Relaxed surfaces of Cr2WO6 (P42/mnm)

Miller indices refer to the conventional cell with roughly a = 4.6 Å, c = 8.9 Å. A slab's termination, or an adsorbate's site, needn't be the most stable one. Unless it was free, the lattice is the bulk crystal's, which may come from another functional.

A (110) slab with F added as an adsorbate (12 Cr, 1 F, 36 O and 6 W atoms, net moment 0.2 μB), relaxed in r2SCAN with the first 33 atoms held:
55
Lattice="6.4875 0 0 0 8.8407 0 0 0 25.1125" pbc="T T F"
O 0 8.84 6.094
O 3.244 2.945 6.822
O 3.244 5.896 6.822
W 0 0 7.802
W 3.244 4.42 7.842
O 1.26 4.42 7.926
O 5.227 4.42 7.926
O 1.293 1.445 8.015
O 5.194 1.445 8.015
O 1.293 7.396 8.016
O 5.194 7.396 8.016
Cr 3.244 1.588 8.223
Cr 0 2.947 8.173
Cr 0 5.894 8.173
Cr 3.244 7.253 8.223
O 3.244 0 9.332
O 3.244 3.063 9.35
O 3.244 5.778 9.35
O 0 0 10.005
O 0 3.001 10.032
O 0 5.84 10.032
W 3.244 0 11.306
Cr 0 1.376 11.306
O 1.984 1.421 11.306
O 4.503 1.421 11.306
Cr 3.244 2.982 11.306
W 0 4.42 11.306
O 1.925 4.42 11.306
O 4.563 4.42 11.306
Cr 3.244 5.859 11.306
O 1.984 7.419 11.306
O 4.503 7.419 11.306
Cr 0 7.464 11.306
O 0 3 12.564
O 0 5.85 12.557
O 0 8.801 12.569
O 3.244 2.992 13.233
O 3.244 8.837 13.22
O 3.244 5.822 13.275
Cr 0 2.955 14.423
Cr 0 5.91 14.413
Cr 3.244 1.532 14.456
Cr 3.244 7.37 14.506
O 1.271 1.454 14.559
O 5.217 1.454 14.559
O 1.26 4.43 14.634
O 5.228 4.43 14.634
O 1.267 7.404 14.597
O 5.221 7.404 14.597
W 3.244 4.479 14.739
W 0 0.01 14.879
F 3.243 0.047 15.724
O 3.244 2.983 15.736
O 3.244 5.894 15.82
O 0 0.038 16.574

A (110) slab with F added as an adsorbate (12 Cr, 1 F, 36 O and 6 W atoms, net moment 1 μB), relaxed in r2SCAN with the first 33 atoms held:
55
Lattice="6.4875 0 0 0 8.8407 0 0 0 25.1125" pbc="T T F"
O 0 8.84 6.094
O 3.244 2.945 6.822
O 3.244 5.896 6.822
W 0 0 7.802
W 3.244 4.42 7.842
O 1.26 4.42 7.926
O 5.227 4.42 7.926
O 1.293 1.445 8.015
O 5.194 1.445 8.015
O 1.293 7.396 8.016
O 5.194 7.396 8.016
Cr 3.244 1.588 8.223
Cr 0 2.947 8.173
Cr 0 5.894 8.173
Cr 3.244 7.253 8.223
O 3.244 0 9.332
O 3.244 3.063 9.35
O 3.244 5.778 9.35
O 0 0 10.005
O 0 3.001 10.032
O 0 5.84 10.032
W 3.244 0 11.306
Cr 0 1.376 11.306
O 1.984 1.421 11.306
O 4.503 1.421 11.306
Cr 3.244 2.982 11.306
W 0 4.42 11.306
O 1.925 4.42 11.306
O 4.563 4.42 11.306
Cr 3.244 5.859 11.306
O 1.984 7.419 11.306
O 4.503 7.419 11.306
Cr 0 7.464 11.306
O 6.487 0.003 12.599
O 6.487 3.013 12.593
O -0.001 5.838 12.567
O 3.242 0 13.251
O 3.242 3.028 13.278
O 3.243 5.832 13.32
Cr 6.484 5.894 14.416
Cr 6.484 2.941 14.455
O 1.28 7.366 14.536
O 5.202 7.367 14.537
Cr 3.241 1.419 14.582
O 5.223 1.449 14.616
O 1.259 1.45 14.616
W 3.241 4.311 14.595
Cr 3.241 7.447 14.561
O 1.282 4.444 14.678
O 5.199 4.444 14.678
W 6.486 8.829 14.819
O 3.24 8.708 15.714
O 3.24 3.007 15.819
F 3.241 5.894 15.846
O 6.486 8.744 16.517

A (110) slab (12 Cr, 36 O and 6 W atoms), relaxed in r2SCAN with the first 33 atoms held:
54
Lattice="6.4875 0 0 0 8.8407 0 0 0 25.1125" pbc="T T F"
O 0 8.84 6.094
O 3.244 2.945 6.822
O 3.244 5.896 6.822
W 0 0 7.802
W 3.244 4.42 7.842
O 1.26 4.42 7.926
O 5.227 4.42 7.926
O 1.293 1.445 8.015
O 5.194 1.445 8.015
O 1.293 7.396 8.016
O 5.194 7.396 8.016
Cr 3.244 1.588 8.223
Cr 0 2.947 8.173
Cr 0 5.894 8.173
Cr 3.244 7.253 8.223
O 3.244 0 9.332
O 3.244 3.063 9.35
O 3.244 5.778 9.35
O 0 0 10.005
O 0 3.001 10.032
O 0 5.84 10.032
W 3.244 0 11.306
Cr 0 1.376 11.306
O 1.984 1.421 11.306
O 4.503 1.421 11.306
Cr 3.244 2.982 11.306
W 0 4.42 11.306
O 1.925 4.42 11.306
O 4.563 4.42 11.306
Cr 3.244 5.859 11.306
O 1.984 7.419 11.306
O 4.503 7.419 11.306
Cr 0 7.464 11.306
O 0 0 12.608
O 0 3.001 12.58
O 0 5.84 12.58
O 3.244 0 13.281
O 3.244 3.063 13.262
O 3.244 5.779 13.262
Cr 3.244 1.588 14.389
Cr 0 2.948 14.438
Cr 0 5.895 14.439
Cr 3.244 7.253 14.389
O 1.293 1.445 14.596
O 5.195 1.445 14.596
O 1.293 7.397 14.598
O 5.194 7.397 14.598
O 1.261 4.421 14.685
O 5.227 4.421 14.685
W 0 0.001 14.81
W 3.244 4.421 14.769
O 3.244 2.945 15.79
O 3.244 5.896 15.79
O 0 0.003 16.519
